Relaxed point defects in LaCaPd2In4 (Amm2)

Each is one defect in a periodic cell, named by the atoms that it adds and removes. Nearby atoms may have rearranged, and its site needn't be the most stable one. Unless it was free, the lattice is the bulk crystal's, which may come from another functional.

One La vacancy (Ca6In24La5Pd12), relaxed in r2SCAN:
47
Lattice="0 0 10.5515 7.7304 6.8608 -5.2757 -15.4608 0 -21.1029" pbc="T T T"
La -7.73 4.609 -20.423
In -13.937 0 -17.529
In -9.263 4.609 -17.323
In -6.198 4.609 -17.323
Ca -11.592 2.287 -16.562
La -7.73 2.319 -15.104
In -13.085 0 -14.318
In -10.066 4.644 -14.317
In -5.395 4.644 -14.317
Pd -11.609 2.283 -13.581
Pd -7.73 4.528 -12.796
In -9.311 2.268 -12.071
In -6.149 2.268 -12.071
Ca -11.634 0 -11.26
Ca -3.862 4.573 -11.286
La -7.73 0 -9.805
La 0 4.542 -9.828
In -10.1 2.307 -9.026
In -5.361 2.307 -9.026
Pd -11.528 0 -8.313
Pd -3.879 4.578 -8.305
Pd -7.73 2.3 -7.527
In -1.581 4.593 -6.795
In 1.581 4.593 -6.795
In -9.27 0 -6.75
In -6.191 0 -6.75
Ca -3.869 2.287 -6.011
La 0 2.251 -4.596
In -2.369 4.553 -3.75
In 2.369 4.553 -3.75
In -10.097 0 -3.742
In -5.363 0 -3.742
Pd -3.852 2.283 -3.029
Pd 0 4.561 -2.251
Pd -7.73 0 -2.233
In -1.533 2.251 -1.496
In 1.533 2.251 -1.496
Ca -3.827 0 -0.709
Ca 3.862 4.573 -0.735
In -2.336 2.217 1.51
In 2.336 2.217 1.51
Pd -3.932 0 2.239
Pd 3.879 4.578 2.246
Pd 0 2.333 3.031
In -1.524 0 3.574
In -2.376 0 6.785
Pd 0 0 8.244
